Relaxed surfaces of Hf8C2N3 (C2/m)

Miller indices refer to the conventional cell with roughly a = 10.6 Å, b = 6.5 Å, c = 5.6 Å, beta = 91.2°. A slab's termination, or an adsorbate's site, needn't be the most stable one. Unless it was free, the lattice is the bulk crystal's, which may come from another functional.

A (20-1) slab (12 C, 48 Hf and 18 N atoms), relaxed in RPBE:
78
Lattice="8.3297 0 0 -3.2124 12.0131 0 0 0 26.702" pbc="T T F"
N 8.039 0.129 7.484
Hf 7.376 2.049 7.929
Hf 2.982 11.287 7.929
Hf 0.298 5.247 7.979
Hf 1.538 8.156 7.979
Hf 4.506 1.637 9.188
Hf 5.815 4.627 9.246
Hf -1.296 7.637 9.158
Hf 0.046 10.618 9.243
C -0.299 3.685 9.304
C 2.246 9.679 9.298
N 2.473 0.725 9.422
N 3.741 3.744 9.423
N 5.004 6.727 9.417
N -2.028 9.728 9.421
C 0.841 6.737 9.451
Hf -2.782 11.831 9.483
C 6.548 0.762 9.558
Hf 3.003 5.814 9.67
Hf 1.742 2.809 9.834
Hf 4.284 8.818 9.826
Hf 7.132 2.328 11.052
Hf 0.056 5.286 11.056
Hf 1.344 8.308 11.058
Hf 2.61 11.268 11.053
N 6.284 4.435 11.349
N 0.494 10.419 11.336
Hf 2.866 0.536 11.78
Hf 4.164 3.583 11.786
Hf 5.416 6.53 11.778
Hf -1.617 9.575 11.773
Hf 8.237 0.041 13.037
Hf 2.471 6.042 13.005
Hf 1.226 3.031 13.128
Hf 3.773 9.033 13.12
C 3.38 2.11 13.331
C 5.926 8.118 13.302
N 7.483 2.155 13.351
N 0.419 5.128 13.351
C 4.534 5.168 13.4
N 1.711 8.158 13.351
N 2.977 11.131 13.351
C -1.25 11.175 13.371
Hf 6.687 4.252 13.582
Hf 0.904 10.255 13.574
Hf 5.434 1.231 13.665
Hf -0.342 7.244 13.697
Hf 2.476 0.737 14.922
Hf 3.747 3.711 14.929
Hf 5.043 6.756 14.924
Hf -2.034 9.703 14.916
N 1.635 2.867 15.366
N 4.176 8.851 15.353
Hf -0.481 2.018 15.649
Hf 0.785 4.977 15.644
Hf 2.073 8 15.646
Hf 3.328 10.958 15.65
Hf 6.176 4.468 16.876
Hf 0.387 10.477 16.868
Hf -0.873 7.472 17.032
C 7.124 0.511 17.144
Hf 4.912 1.455 17.219
N 2.869 0.547 17.28
N 4.157 3.558 17.281
C 1.288 6.548 17.251
N 5.455 6.559 17.285
N -1.612 9.542 17.279
C -0.117 3.607 17.405
C 2.429 9.601 17.398
Hf 2.084 2.667 17.459
Hf 3.426 5.648 17.544
Hf 4.644 8.658 17.456
Hf -2.376 11.649 17.514
Hf 0.592 5.129 18.723
Hf 1.832 8.038 18.723
Hf 7.477 1.998 18.773
Hf 3.084 11.237 18.773
N 5.632 1.144 19.218

A (20-1) slab with H added as an adsorbate (12 C, 1 H, 48 Hf and 18 N atoms), relaxed in RPBE with the first 43 atoms held:
79
Lattice="8.3297 0 0 -3.2124 12.0131 0 0 0 26.702" pbc="T T F"
N 8.039 0.129 6.234
Hf 7.376 2.049 6.679
Hf 0.298 5.247 6.729
Hf 1.538 8.156 6.729
Hf 2.982 11.287 6.679
Hf 4.506 1.637 7.938
Hf -1.296 7.637 7.908
Hf 5.815 4.627 7.996
C 2.246 9.679 8.048
Hf 0.046 10.618 7.993
C -0.299 3.685 8.054
N 2.473 0.725 8.172
N 3.741 3.744 8.173
C 0.841 6.737 8.201
N 5.004 6.727 8.167
N -2.028 9.728 8.171
Hf -2.782 11.831 8.233
C 6.548 0.762 8.308
Hf 3.003 5.814 8.42
Hf 1.742 2.809 8.584
Hf 4.284 8.818 8.576
Hf 7.132 2.328 9.802
Hf 0.056 5.286 9.806
Hf 1.344 8.308 9.808
Hf 2.61 11.268 9.803
N 6.284 4.435 10.099
N 0.494 10.419 10.086
Hf 2.866 0.536 10.53
Hf 4.164 3.583 10.536
Hf 5.416 6.53 10.528
Hf -1.617 9.575 10.523
Hf 8.237 0.041 11.787
Hf 2.471 6.042 11.755
Hf 1.226 3.031 11.878
Hf 3.773 9.033 11.87
C 3.38 2.11 12.081
N 7.483 2.155 12.101
N 0.419 5.128 12.101
C 4.534 5.168 12.15
C 5.926 8.118 12.052
N 1.711 8.158 12.101
N 2.977 11.131 12.101
C -1.25 11.175 12.121
Hf 6.688 4.251 12.331
Hf 0.905 10.255 12.323
Hf 5.436 1.23 12.415
Hf -0.34 7.244 12.448
Hf 2.479 0.735 13.674
Hf 3.747 3.711 13.681
Hf 5.04 6.759 13.674
Hf -2.035 9.702 13.668
N 1.634 2.862 14.119
N 4.175 8.857 14.104
Hf -0.481 2.012 14.4
Hf 0.78 4.972 14.403
Hf 2.076 8.005 14.404
Hf 3.334 10.963 14.401
Hf 6.177 4.467 15.629
Hf 0.399 10.472 15.619
Hf -0.883 7.476 15.727
C 7.133 0.508 15.901
N 2.876 0.543 16.033
Hf 4.915 1.451 15.977
N 4.165 3.551 16.028
C 1.273 6.555 15.997
N 5.465 6.559 16.032
N -1.603 9.539 16.032
Hf 2.089 2.674 16.213
C -0.122 3.604 16.164
Hf 4.645 8.651 16.21
C 2.433 9.603 16.157
Hf 3.415 5.65 16.264
Hf -2.364 11.644 16.265
Hf 7.491 1.997 17.522
Hf 0.592 5.172 17.512
Hf 1.799 8.006 17.512
Hf 3.092 11.228 17.52
N 5.644 1.141 17.967
H 0.762 6.773 18.8

A (20-1) slab with H added as an adsorbate (12 C, 1 H, 48 Hf and 18 N atoms), relaxed in RPBE with the first 43 atoms held:
79
Lattice="8.3297 0 0 -3.2124 12.0131 0 0 0 26.702" pbc="T T F"
N 8.039 0.129 6.234
Hf 7.376 2.049 6.679
Hf 0.298 5.247 6.729
Hf 1.538 8.156 6.729
Hf 2.982 11.287 6.679
Hf 4.506 1.637 7.938
Hf -1.296 7.637 7.908
Hf 5.815 4.627 7.996
C 2.246 9.679 8.048
Hf 0.046 10.618 7.993
C -0.299 3.685 8.054
N 2.473 0.725 8.172
N 3.741 3.744 8.173
C 0.841 6.737 8.201
N 5.004 6.727 8.167
N -2.028 9.728 8.171
Hf -2.782 11.831 8.233
C 6.548 0.762 8.308
Hf 3.003 5.814 8.42
Hf 1.742 2.809 8.584
Hf 4.284 8.818 8.576
Hf 7.132 2.328 9.802
Hf 0.056 5.286 9.806
Hf 1.344 8.308 9.808
Hf 2.61 11.268 9.803
N 6.284 4.435 10.099
N 0.494 10.419 10.086
Hf 2.866 0.536 10.53
Hf 4.164 3.583 10.536
Hf 5.416 6.53 10.528
Hf -1.617 9.575 10.523
Hf 8.237 0.041 11.787
Hf 2.471 6.042 11.755
Hf 1.226 3.031 11.878
Hf 3.773 9.033 11.87
C 3.38 2.11 12.081
N 7.483 2.155 12.101
N 0.419 5.128 12.101
C 4.534 5.168 12.15
C 5.926 8.118 12.052
N 1.711 8.158 12.101
N 2.977 11.131 12.101
C -1.25 11.175 12.121
Hf 6.687 4.252 12.332
Hf 0.903 10.255 12.326
Hf 5.437 1.229 12.423
Hf -0.341 7.245 12.448
Hf 2.478 0.742 13.668
Hf 3.746 3.711 13.677
Hf 5.043 6.756 13.672
Hf -2.034 9.708 13.667
N 1.633 2.867 14.118
N 4.182 8.851 14.114
Hf -0.477 2.004 14.407
Hf 0.784 4.976 14.39
Hf 2.081 7.997 14.39
Hf 3.337 10.954 14.391
Hf 6.171 4.467 15.628
Hf 0.402 10.478 15.6
Hf -0.877 7.465 15.779
C 7.139 0.494 15.908
N 2.861 0.554 16.017
Hf 4.908 1.46 15.974
N 4.144 3.563 16.032
C 1.288 6.543 15.987
N 5.443 6.566 16.025
N -1.58 9.535 16.002
C -0.118 3.616 16.143
Hf 2.08 2.667 16.213
Hf 4.643 8.679 16.221
C 2.43 9.59 16.158
Hf 3.426 5.655 16.302
Hf -2.355 11.641 16.314
Hf 7.456 2.034 17.513
Hf 0.581 5.137 17.472
Hf 1.806 8.023 17.466
Hf 3.05 11.25 17.502
H 4.855 10.351 17.587
N 5.629 1.152 17.979

A (20-1) slab with H added as an adsorbate (12 C, 1 H, 48 Hf and 18 N atoms), relaxed in RPBE with the first 43 atoms held:
79
Lattice="8.3297 0 0 -3.2124 12.0131 0 0 0 26.702" pbc="T T F"
N 8.039 0.129 6.234
Hf 7.376 2.049 6.679
Hf 0.298 5.247 6.729
Hf 1.538 8.156 6.729
Hf 2.982 11.287 6.679
Hf 4.506 1.637 7.938
Hf -1.296 7.637 7.908
Hf 5.815 4.627 7.996
C 2.246 9.679 8.048
Hf 0.046 10.618 7.993
C -0.299 3.685 8.054
N 2.473 0.725 8.172
N 3.741 3.744 8.173
C 0.841 6.737 8.201
N 5.004 6.727 8.167
N -2.028 9.728 8.171
Hf -2.782 11.831 8.233
C 6.548 0.762 8.308
Hf 3.003 5.814 8.42
Hf 1.742 2.809 8.584
Hf 4.284 8.818 8.576
Hf 7.132 2.328 9.802
Hf 0.056 5.286 9.806
Hf 1.344 8.308 9.808
Hf 2.61 11.268 9.803
N 6.284 4.435 10.099
N 0.494 10.419 10.086
Hf 2.866 0.536 10.53
Hf 4.164 3.583 10.536
Hf 5.416 6.53 10.528
Hf -1.617 9.575 10.523
Hf 8.237 0.041 11.787
Hf 2.471 6.042 11.755
Hf 1.226 3.031 11.878
Hf 3.773 9.033 11.87
C 3.38 2.11 12.081
N 7.483 2.155 12.101
N 0.419 5.128 12.101
C 4.534 5.168 12.15
C 5.926 8.118 12.052
N 1.711 8.158 12.101
N 2.977 11.131 12.101
C -1.25 11.175 12.121
Hf 6.687 4.253 12.333
Hf 0.903 10.255 12.325
Hf 5.436 1.231 12.437
Hf -0.341 7.244 12.448
Hf 2.47 0.743 13.671
Hf 3.74 3.711 13.676
Hf 5.044 6.754 13.673
Hf -2.035 9.704 13.667
N 1.633 2.863 14.107
N 4.181 8.853 14.099
Hf -0.477 2.015 14.398
Hf 0.791 4.969 14.394
Hf 2.081 8.001 14.396
Hf 3.331 10.959 14.399
Hf 6.176 4.465 15.637
Hf 0.387 10.48 15.628
Hf -0.868 7.47 15.781
Hf 4.918 1.452 15.869
N 2.88 0.546 16.041
C 7.09 0.525 15.952
N 4.17 3.55 16.04
C 1.286 6.549 16.005
N 5.46 6.557 16.037
N -1.61 9.543 16.031
C -0.097 3.605 16.132
C 2.438 9.59 16.125
Hf 2.101 2.656 16.209
Hf 4.654 8.658 16.208
Hf 3.428 5.644 16.288
Hf -2.378 11.651 16.267
Hf 7.494 2.041 17.494
Hf 0.601 5.113 17.467
Hf 1.842 8.044 17.467
Hf 3.061 11.198 17.495
N 5.605 1.157 18.098
H 4.93 1.447 18.813

A (20-1) slab with S added as an adsorbate (12 C, 48 Hf, 18 N and 1 S atoms), relaxed in RPBE with the first 43 atoms held:
79
Lattice="8.3297 0 0 -3.2124 12.0131 0 0 0 26.702" pbc="T T F"
N 8.039 0.129 6.234
Hf 7.376 2.049 6.679
Hf 0.298 5.247 6.729
Hf 1.538 8.156 6.729
Hf 2.982 11.287 6.679
Hf 4.506 1.637 7.938
Hf -1.296 7.637 7.908
Hf 5.815 4.627 7.996
C 2.246 9.679 8.048
Hf 0.046 10.618 7.993
C -0.299 3.685 8.054
N 2.473 0.725 8.172
N 3.741 3.744 8.173
C 0.841 6.737 8.201
N 5.004 6.727 8.167
N -2.028 9.728 8.171
Hf -2.782 11.831 8.233
C 6.548 0.762 8.308
Hf 3.003 5.814 8.42
Hf 1.742 2.809 8.584
Hf 4.284 8.818 8.576
Hf 7.132 2.328 9.802
Hf 0.056 5.286 9.806
Hf 1.344 8.308 9.808
Hf 2.61 11.268 9.803
N 6.284 4.435 10.099
N 0.494 10.419 10.086
Hf 2.866 0.536 10.53
Hf 4.164 3.583 10.536
Hf 5.416 6.53 10.528
Hf -1.617 9.575 10.523
Hf 8.237 0.041 11.787
Hf 2.471 6.042 11.755
Hf 1.226 3.031 11.878
Hf 3.773 9.033 11.87
C 3.38 2.11 12.081
N 7.483 2.155 12.101
N 0.419 5.128 12.101
C 4.534 5.168 12.15
C 5.926 8.118 12.052
N 1.711 8.158 12.101
N 2.977 11.131 12.101
C -1.25 11.175 12.121
Hf 6.686 4.252 12.332
Hf 0.904 10.256 12.323
Hf 5.436 1.23 12.412
Hf -0.342 7.244 12.452
Hf 2.482 0.737 13.671
Hf 3.746 3.709 13.679
Hf 5.039 6.757 13.673
Hf -2.035 9.704 13.665
N 1.634 2.863 14.117
N 4.174 8.856 14.108
Hf -0.479 2.011 14.396
Hf 0.778 4.977 14.403
Hf 2.069 8.004 14.403
Hf 3.335 10.964 14.395
Hf 6.178 4.475 15.613
Hf 0.401 10.464 15.598
Hf -0.867 7.466 15.822
C 7.136 0.507 15.896
N 2.884 0.542 16.024
Hf 4.918 1.452 15.976
N 4.16 3.553 16.034
C 1.314 6.537 15.999
N 5.429 6.557 16.017
N -1.616 9.56 16.009
Hf 2.09 2.662 16.209
C -0.127 3.588 16.157
Hf 4.661 8.655 16.208
C 2.444 9.617 16.158
Hf 3.417 5.643 16.28
Hf -2.357 11.646 16.252
Hf 7.5 1.987 17.523
Hf 0.518 5.168 17.501
Hf 1.755 8.055 17.502
Hf 3.11 11.231 17.522
N 5.649 1.14 17.964
S -0.387 7.266 18.594

A (20-1) slab with S added as an adsorbate (12 C, 48 Hf, 18 N and 1 S atoms), relaxed in RPBE with the first 43 atoms held:
79
Lattice="8.3297 0 0 -3.2124 12.0131 0 0 0 26.702" pbc="T T F"
N 8.039 0.129 6.234
Hf 7.376 2.049 6.679
Hf 0.298 5.247 6.729
Hf 1.538 8.156 6.729
Hf 2.982 11.287 6.679
Hf 4.506 1.637 7.938
Hf -1.296 7.637 7.908
Hf 5.815 4.627 7.996
C 2.246 9.679 8.048
Hf 0.046 10.618 7.993
C -0.299 3.685 8.054
N 2.473 0.725 8.172
N 3.741 3.744 8.173
C 0.841 6.737 8.201
N 5.004 6.727 8.167
N -2.028 9.728 8.171
Hf -2.782 11.831 8.233
C 6.548 0.762 8.308
Hf 3.003 5.814 8.42
Hf 1.742 2.809 8.584
Hf 4.284 8.818 8.576
Hf 7.132 2.328 9.802
Hf 0.056 5.286 9.806
Hf 1.344 8.308 9.808
Hf 2.61 11.268 9.803
N 6.284 4.435 10.099
N 0.494 10.419 10.086
Hf 2.866 0.536 10.53
Hf 4.164 3.583 10.536
Hf 5.416 6.53 10.528
Hf -1.617 9.575 10.523
Hf 8.237 0.041 11.787
Hf 2.471 6.042 11.755
Hf 1.226 3.031 11.878
Hf 3.773 9.033 11.87
C 3.38 2.11 12.081
N 7.483 2.155 12.101
N 0.419 5.128 12.101
C 4.534 5.168 12.15
C 5.926 8.118 12.052
N 1.711 8.158 12.101
N 2.977 11.131 12.101
C -1.25 11.175 12.121
Hf 6.686 4.253 12.333
Hf 0.905 10.254 12.32
Hf 5.435 1.231 12.411
Hf -0.34 7.243 12.453
Hf 2.474 0.736 13.669
Hf 3.75 3.713 13.676
Hf 5.043 6.753 13.67
Hf -2.033 9.703 13.665
N 1.641 2.877 14.112
N 4.173 8.842 14.096
Hf -0.486 2.017 14.392
Hf 0.791 4.987 14.411
Hf 2.076 7.987 14.413
Hf 3.331 10.962 14.391
Hf 6.183 4.464 15.621
Hf 0.39 10.483 15.618
Hf -0.86 7.46 15.775
C 7.122 0.512 15.889
N 2.872 0.541 16.024
Hf 4.91 1.458 15.972
N 4.154 3.574 16.03
C 1.293 6.553 16.035
N 5.45 6.551 16.032
N -1.591 9.533 16.029
C -0.116 3.594 16.142
C 2.433 9.61 16.131
Hf 2.072 2.66 16.188
Hf 4.65 8.669 16.183
Hf -2.38 11.643 16.249
Hf 3.455 5.638 16.449
Hf 7.474 2.003 17.511
Hf 0.627 5.105 17.526
Hf 1.893 8.029 17.533
Hf 3.086 11.231 17.51
N 5.626 1.143 17.955
S 2.508 6.025 18.963

A (20-1) slab with S added as an adsorbate (12 C, 48 Hf, 18 N and 1 S atoms), relaxed in RPBE with the first 43 atoms held:
79
Lattice="8.3297 0 0 -3.2124 12.0131 0 0 0 26.702" pbc="T T F"
N 8.039 0.129 6.234
Hf 7.376 2.049 6.679
Hf 0.298 5.247 6.729
Hf 1.538 8.156 6.729
Hf 2.982 11.287 6.679
Hf 4.506 1.637 7.938
Hf -1.296 7.637 7.908
Hf 5.815 4.627 7.996
C 2.246 9.679 8.048
Hf 0.046 10.618 7.993
C -0.299 3.685 8.054
N 2.473 0.725 8.172
N 3.741 3.744 8.173
C 0.841 6.737 8.201
N 5.004 6.727 8.167
N -2.028 9.728 8.171
Hf -2.782 11.831 8.233
C 6.548 0.762 8.308
Hf 3.003 5.814 8.42
Hf 1.742 2.809 8.584
Hf 4.284 8.818 8.576
Hf 7.132 2.328 9.802
Hf 0.056 5.286 9.806
Hf 1.344 8.308 9.808
Hf 2.61 11.268 9.803
N 6.284 4.435 10.099
N 0.494 10.419 10.086
Hf 2.866 0.536 10.53
Hf 4.164 3.583 10.536
Hf 5.416 6.53 10.528
Hf -1.617 9.575 10.523
Hf 8.237 0.041 11.787
Hf 2.471 6.042 11.755
Hf 1.226 3.031 11.878
Hf 3.773 9.033 11.87
C 3.38 2.11 12.081
N 7.483 2.155 12.101
N 0.419 5.128 12.101
C 4.534 5.168 12.15
C 5.926 8.118 12.052
N 1.711 8.158 12.101
N 2.977 11.131 12.101
C -1.25 11.175 12.121
Hf 6.686 4.253 12.327
Hf 0.903 10.256 12.327
Hf 5.431 1.235 12.407
Hf -0.344 7.242 12.445
Hf 2.48 0.739 13.677
Hf 3.746 3.713 13.685
Hf 5.038 6.757 13.677
Hf -2.038 9.702 13.664
N 1.656 2.858 14.126
N 4.168 8.849 14.091
Hf -0.479 2.027 14.416
Hf 0.787 4.976 14.405
Hf 2.067 8.012 14.392
Hf 3.328 10.948 14.393
Hf 6.159 4.483 15.642
Hf 0.39 10.483 15.619
Hf -0.874 7.482 15.77
C 7.109 0.512 15.868
N 2.863 0.552 16.031
Hf 4.916 1.467 15.997
N 4.149 3.56 16.032
C 1.264 6.561 16.011
N 5.459 6.571 16.04
N -1.605 9.539 16.021
C -0.145 3.619 16.093
Hf 3.408 5.677 16.239
Hf 4.642 8.658 16.2
C 2.427 9.607 16.162
Hf -2.402 11.625 16.214
Hf 2.077 2.68 16.26
Hf 0.612 5.045 17.529
Hf 1.806 8.035 17.47
Hf 3.103 11.261 17.513
Hf 7.531 2.039 17.583
N 5.658 1.168 17.958
S 1.19 2.967 18.878

A (310) slab (6 C, 24 Hf and 9 N atoms), relaxed in RPBE:
39
Lattice="5.606 0 0 0.1019 11.1508 0 0 0 25.1885" pbc="T T F"
Hf 1.14 0.871 7.746
Hf 3.835 10.608 8.471
N 2.894 1.528 8.702
Hf 1.052 9.156 9.083
Hf 1.851 3.529 9.194
N 0.152 11.127 9.375
Hf 4.779 2.075 9.895
Hf 3.778 7.707 9.911
C 5.575 4.181 10.041
N 2.929 9.71 10.26
Hf 1.865 0.638 10.651
Hf 1.034 6.151 10.717
C 0.098 8.192 10.857
Hf 3.849 4.789 11.449
Hf 4.843 10.343 11.408
C 0.055 1.279 11.843
N 2.913 6.835 11.802
Hf 1.939 8.877 12.128
Hf 1.004 3.333 12.23
N 0.102 5.417 12.594
Hf 4.806 7.5 12.959
Hf 3.871 1.956 13.061
C 0.149 9.555 13.346
N 2.897 3.998 13.387
Hf 1.961 6.044 13.739
Hf 0.967 0.49 13.781
C 0.106 2.642 14.331
Hf 4.775 4.682 14.472
Hf 3.945 10.196 14.537
N 2.88 1.123 14.929
C 0.235 6.652 15.147
Hf 2.032 3.127 15.278
Hf 1.031 8.758 15.294
N 0.154 10.858 15.814
Hf 3.958 7.304 15.994
Hf 4.758 1.677 16.106
N 2.916 9.306 16.487
Hf 1.974 0.226 16.718
Hf 4.67 9.962 17.442

A (310) slab with H added as an adsorbate (12 C, 1 H, 48 Hf and 18 N atoms), relaxed in RPBE with the first 40 atoms held:
79
Lattice="-11.212 0 0 5.5041 -11.1508 0 0 0 25.1885" pbc="T T F"
Hf -4.568 -10.279 6.496
Hf 1.038 -10.279 6.496
Hf -7.479 -0.543 7.221
Hf -1.873 -0.543 7.221
N -2.814 -9.623 7.452
N 2.792 -9.623 7.452
Hf -4.656 -1.994 7.833
Hf 0.95 -1.994 7.833
Hf -3.857 -7.622 7.944
Hf 1.749 -7.622 7.944
N -11.162 -0.024 8.125
N -5.556 -0.024 8.125
Hf -6.535 -9.075 8.645
Hf -0.929 -9.075 8.645
Hf -7.536 -3.444 8.661
Hf -1.93 -3.444 8.661
C -5.739 -6.969 8.791
C -0.133 -6.969 8.791
N -8.385 -1.44 9.01
N -2.779 -1.44 9.01
Hf -3.843 -10.513 9.401
Hf 1.763 -10.513 9.401
Hf -4.674 -4.999 9.467
Hf 0.933 -4.999 9.467
C -5.61 -2.959 9.607
C -0.004 -2.959 9.607
Hf -7.465 -6.362 10.199
Hf -1.859 -6.362 10.199
Hf -6.471 -0.807 10.158
Hf -0.865 -0.807 10.158
C -5.653 -9.872 10.593
C -0.047 -9.872 10.593
N -8.401 -4.316 10.552
N -2.795 -4.316 10.552
Hf -9.375 -2.274 10.878
Hf -3.769 -2.274 10.878
Hf -4.704 -7.818 10.98
Hf 0.902 -7.818 10.98
N -5.606 -5.734 11.344
N 0 -5.734 11.344
Hf -6.508 -3.651 11.708
Hf -0.903 -3.65 11.711
Hf -1.836 -9.197 11.808
Hf 3.768 -9.196 11.814
N -2.81 -7.151 12.136
N 2.801 -7.147 12.13
C -5.561 -1.596 12.096
C 0.045 -1.596 12.096
Hf -4.738 -10.66 12.532
Hf 0.871 -10.668 12.521
Hf -3.746 -5.105 12.49
Hf 1.858 -5.109 12.492
C -5.598 -8.509 13.081
C 0.005 -8.508 13.071
Hf -6.54 -6.472 13.224
Hf -0.933 -6.468 13.22
Hf -7.368 -0.954 13.286
Hf -1.761 -0.959 13.291
N -2.834 -10.028 13.678
N 2.776 -10.022 13.693
C -5.473 -4.502 13.897
C 0.131 -4.499 13.901
Hf -3.67 -8.023 14.028
Hf 1.925 -8.028 14.023
Hf -4.677 -2.395 14.044
Hf 0.93 -2.392 14.043
N -5.551 -0.286 14.569
N 0.063 -0.299 14.565
Hf -7.357 -3.842 14.74
Hf -1.746 -3.847 14.749
Hf -0.95 -9.474 14.833
Hf 4.664 -9.483 14.851
N -8.404 -1.842 15.241
N -2.782 -1.849 15.262
Hf -3.726 -10.915 15.474
Hf 1.874 -10.95 15.457
H 0.974 -9.039 15.677
Hf -6.648 -1.201 16.191
Hf -1.031 -1.177 16.206

A (310) slab with H added as an adsorbate (12 C, 1 H, 48 Hf and 18 N atoms), relaxed in RPBE with the first 40 atoms held:
79
Lattice="-11.212 0 0 5.5041 -11.1508 0 0 0 25.1885" pbc="T T F"
Hf -4.568 -10.279 6.496
Hf 1.038 -10.279 6.496
Hf -7.479 -0.543 7.221
Hf -1.873 -0.543 7.221
N -2.814 -9.623 7.452
N 2.792 -9.623 7.452
Hf -4.656 -1.994 7.833
Hf 0.95 -1.994 7.833
Hf -3.857 -7.622 7.944
Hf 1.749 -7.622 7.944
N -11.162 -0.024 8.125
N -5.556 -0.024 8.125
Hf -6.535 -9.075 8.645
Hf -0.929 -9.075 8.645
Hf -7.536 -3.444 8.661
Hf -1.93 -3.444 8.661
C -5.739 -6.969 8.791
C -0.133 -6.969 8.791
N -8.385 -1.44 9.01
N -2.779 -1.44 9.01
Hf -3.843 -10.513 9.401
Hf 1.763 -10.513 9.401
Hf -4.674 -4.999 9.467
Hf 0.933 -4.999 9.467
C -5.61 -2.959 9.607
C -0.004 -2.959 9.607
Hf -7.465 -6.362 10.199
Hf -1.859 -6.362 10.199
Hf -6.471 -0.807 10.158
Hf -0.865 -0.807 10.158
C -5.653 -9.872 10.593
C -0.047 -9.872 10.593
N -8.401 -4.316 10.552
N -2.795 -4.316 10.552
Hf -9.375 -2.274 10.878
Hf -3.769 -2.274 10.878
Hf -4.704 -7.818 10.98
Hf 0.902 -7.818 10.98
N -5.606 -5.734 11.344
N 0 -5.734 11.344
Hf -6.51 -3.652 11.709
Hf -0.902 -3.65 11.709
Hf -1.837 -9.196 11.803
Hf 3.771 -9.191 11.81
N -2.814 -7.154 12.136
N 2.794 -7.155 12.143
C -5.559 -1.592 12.093
C 0.042 -1.595 12.095
Hf -4.739 -10.663 12.537
Hf 0.875 -10.665 12.54
Hf -3.749 -5.107 12.487
Hf 1.862 -5.112 12.488
C -5.607 -8.514 13.093
C 0.008 -8.512 13.07
Hf -6.539 -6.465 13.228
Hf -0.934 -6.469 13.219
Hf -7.365 -0.962 13.29
Hf -1.771 -0.95 13.294
N -2.826 -10.033 13.677
N 2.78 -10.026 13.685
C -5.476 -4.499 13.895
C 0.137 -4.501 13.893
Hf -3.676 -8.022 14.024
Hf 1.924 -8.04 14.037
Hf -4.67 -2.406 14.029
Hf 0.934 -2.395 14.042
N -5.551 -0.273 14.542
N 0.051 -0.298 14.566
Hf -1.743 -3.849 14.746
Hf -0.974 -9.444 14.83
Hf -7.355 -3.811 14.763
Hf 4.636 -9.493 14.858
N -2.771 -1.856 15.216
N -8.393 -1.846 15.233
Hf -3.709 -10.955 15.48
Hf 1.839 -10.993 15.547
Hf -1.018 -1.195 16.196
Hf -6.532 -1.147 16.194
H -4.796 -0.485 17.136

A (310) slab with S added as an adsorbate (12 C, 48 Hf, 18 N and 1 S atoms), relaxed in RPBE with the first 40 atoms held:
79
Lattice="-11.212 0 0 5.5041 -11.1508 0 0 0 25.1885" pbc="T T F"
Hf -4.568 -10.279 6.496
Hf 1.038 -10.279 6.496
Hf -7.479 -0.543 7.221
Hf -1.873 -0.543 7.221
N -2.814 -9.623 7.452
N 2.792 -9.623 7.452
Hf -4.656 -1.994 7.833
Hf 0.95 -1.994 7.833
Hf -3.857 -7.622 7.944
Hf 1.749 -7.622 7.944
N -11.162 -0.024 8.125
N -5.556 -0.024 8.125
Hf -6.535 -9.075 8.645
Hf -0.929 -9.075 8.645
Hf -7.536 -3.444 8.661
Hf -1.93 -3.444 8.661
C -5.739 -6.969 8.791
C -0.133 -6.969 8.791
N -8.385 -1.44 9.01
N -2.779 -1.44 9.01
Hf -3.843 -10.513 9.401
Hf 1.763 -10.513 9.401
Hf -4.674 -4.999 9.467
Hf 0.933 -4.999 9.467
C -5.61 -2.959 9.607
C -0.004 -2.959 9.607
Hf -7.465 -6.362 10.199
Hf -1.859 -6.362 10.199
Hf -6.471 -0.807 10.158
Hf -0.865 -0.807 10.158
C -5.653 -9.872 10.593
C -0.047 -9.872 10.593
N -8.401 -4.316 10.552
N -2.795 -4.316 10.552
Hf -9.375 -2.274 10.878
Hf -3.769 -2.274 10.878
Hf -4.704 -7.818 10.98
Hf 0.902 -7.818 10.98
N -5.606 -5.734 11.344
N 0 -5.734 11.344
Hf -6.509 -3.654 11.706
Hf -0.899 -3.651 11.707
Hf -1.844 -9.197 11.819
Hf 3.771 -9.202 11.81
N 2.796 -7.154 12.134
N -2.797 -7.14 12.12
C -5.565 -1.601 12.091
C 0.047 -1.593 12.107
Hf -4.74 -10.655 12.545
Hf 0.866 -10.665 12.524
Hf -3.745 -5.111 12.485
Hf 1.859 -5.104 12.49
C -5.595 -8.511 13.085
C 0.006 -8.513 13.072
Hf -6.543 -6.469 13.21
Hf -0.934 -6.479 13.22
Hf -7.363 -0.965 13.288
Hf -1.764 -0.947 13.282
N -2.839 -10.016 13.724
N 2.764 -10.029 13.673
C -5.475 -4.51 13.897
C 0.129 -4.497 13.894
Hf 1.934 -8.028 14.024
Hf -4.673 -2.401 14.033
Hf -3.683 -7.996 14.058
Hf 0.926 -2.394 14.054
N -5.551 -0.309 14.559
N 0.06 -0.267 14.602
Hf -7.356 -3.853 14.738
Hf -1.761 -3.867 14.734
Hf -0.908 -9.48 14.845
Hf -6.544 -9.437 14.87
N -2.814 -1.856 15.233
N -8.363 -1.864 15.258
Hf -3.704 -10.948 15.474
Hf 1.877 -10.905 15.458
Hf -6.619 -1.191 16.202
Hf -1.089 -1.244 16.178
S -4.581 -8.728 16.424
